Relaxed structures: P-6m2 TaN(10-11) on P-421m BaSe3(101)

6 cells of TaN(10-11) on 1 of BaSe3(101), with [10-1-2] along [010]; the film is strained by −4.0% and −4.8% in the plane and +2.7% along its normal. The learned potential PET-MAD placed the film on the substrate, for up to three pairs of terminations. DFT then relaxed up to 6 Å on each side of the interface, with the rest of the substrate held and the rest of the film rigid, and the same atoms of each slab alone.

The slab of P-421m BaSe3(101) alone (14 Ba and 42 Se atoms), relaxed in r2SCAN+rVV10:
56
Lattice="7.3075 0 0 0 8.4428 0 0 0 38.4" pbc="T T F"
Se 5.028 3.914 6.583
Ba 3.701 1.104 7.533
Se 0.079 0.675 7.938
Se 2.337 6.422 7.967
Se 5.891 7.321 8.305
Se 3.746 4.552 8.467
Ba 7.252 4.404 9.052
Se 1.395 1.34 9.806
Se 5.093 1.928 10.358
Ba 3.636 7.371 10.961
Se 7.298 7.068 11.604
Se 2.246 4.382 11.712
Se 5.91 5.188 12.039
Se 3.654 2.51 12.162
Ba 0 2.147 12.789
Se 1.397 7.607 13.439
Se 5.051 8.292 13.969
Ba 3.654 5.309 14.619
Se 0 4.946 15.246
Se 2.256 2.268 15.369
Se 5.91 3.07 15.699
Se 3.654 0.392 15.822
Ba 0 0.029 16.449
Se 1.397 5.489 17.099
Se 5.051 6.174 17.629
Ba 3.654 3.191 18.279
Se 0 2.828 18.906
Se 2.256 0.15 19.029
Se 5.91 0.952 19.359
Se 3.654 6.717 19.482
Ba 0 6.354 20.109
Se 1.397 3.371 20.759
Se 5.051 4.056 21.289
Ba 3.654 1.073 21.939
Se 0 0.711 22.566
Se 2.256 6.475 22.689
Se 5.91 7.277 23.019
Se 3.654 4.599 23.142
Ba 0 4.236 23.769
Se 1.397 1.253 24.419
Se 5.051 1.938 24.949
Ba 3.654 7.398 25.599
Se 0 7.036 26.226
Se 2.264 4.361 26.383
Se 5.908 5.164 26.683
Se 3.653 2.473 26.802
Ba 7.292 2.166 27.445
Se 1.428 7.608 28.044
Se 5.042 8.207 28.601
Ba 3.605 5.163 29.35
Se 0.094 5.013 29.902
Se 2.26 2.217 30.087
Se 5.991 3.154 30.424
Se 3.718 0.399 30.466
Ba 0.04 0.009 30.879
Se 1.374 5.651 31.788

The strained slab of P-6m2 TaN(10-11) alone (42 N and 42 Ta atoms), relaxed in r2SCAN+rVV10:
84
Lattice="7.3075 0 0 0 8.4428 0 0 0 25.6" pbc="T T F"
Ta 5.535 1.085 6.744
Ta 1.881 2.493 6.744
Ta 5.535 3.9 6.744
Ta 1.881 5.307 6.744
Ta 5.535 6.714 6.744
Ta 1.881 8.121 6.744
N 0.264 1.085 7.182
N 3.918 2.492 7.182
N 0.264 3.9 7.182
N 3.918 5.307 7.182
N 0.264 6.714 7.182
N 3.918 8.121 7.182
Ta 3.457 1.085 8.744
Ta 7.111 2.492 8.744
Ta 3.457 3.9 8.744
Ta 7.111 5.307 8.744
Ta 3.457 6.714 8.744
Ta 7.111 8.121 8.744
N 5.544 1.085 9.068
N 1.89 2.493 9.069
N 5.544 3.9 9.069
N 1.89 5.307 9.068
N 5.544 6.714 9.069
N 1.89 8.121 9.068
Ta 1.415 1.085 10.706
Ta 5.069 2.492 10.706
Ta 1.415 3.9 10.706
Ta 5.069 5.307 10.706
Ta 1.415 6.714 10.706
Ta 5.069 8.121 10.706
N 3.501 1.085 11.034
N 7.154 2.492 11.034
N 3.501 3.9 11.034
N 7.154 5.307 11.034
N 3.501 6.714 11.034
N 7.154 8.121 11.034
Ta 6.668 1.085 12.665
Ta 3.014 2.492 12.665
Ta 6.668 3.899 12.665
Ta 3.014 5.307 12.665
Ta 6.668 6.714 12.665
Ta 3.014 8.121 12.665
N 1.45 1.086 13.002
N 5.104 2.493 13.002
N 1.45 3.9 13.002
N 5.104 5.307 13.002
N 1.45 6.714 13.002
N 5.104 8.121 13.002
Ta 4.615 1.086 14.613
Ta 0.961 2.493 14.613
Ta 4.615 3.9 14.613
Ta 0.961 5.307 14.613
Ta 4.615 6.714 14.613
Ta 0.961 8.121 14.613
N 6.71 1.085 14.923
N 3.056 2.493 14.923
N 6.71 3.9 14.923
N 3.056 5.307 14.923
N 6.71 6.714 14.923
N 3.056 8.121 14.923
Ta 2.562 1.086 16.562
Ta 6.215 2.493 16.562
Ta 2.562 3.901 16.562
Ta 6.215 5.308 16.562
Ta 2.562 6.715 16.562
Ta 6.215 8.122 16.562
N 4.649 1.086 16.872
N 0.995 2.493 16.872
N 4.649 3.9 16.872
N 0.995 5.307 16.872
N 4.649 6.714 16.872
N 0.995 8.122 16.872
Ta 0.483 1.087 18.5
Ta 4.137 2.494 18.5
Ta 0.483 3.901 18.5
Ta 4.137 5.309 18.5
Ta 0.483 6.716 18.5
Ta 4.137 8.123 18.5
N 2.631 1.086 18.755
N 6.284 2.493 18.755
N 2.631 3.9 18.755
N 6.284 5.307 18.755
N 2.631 6.714 18.755
N 6.284 8.121 18.755
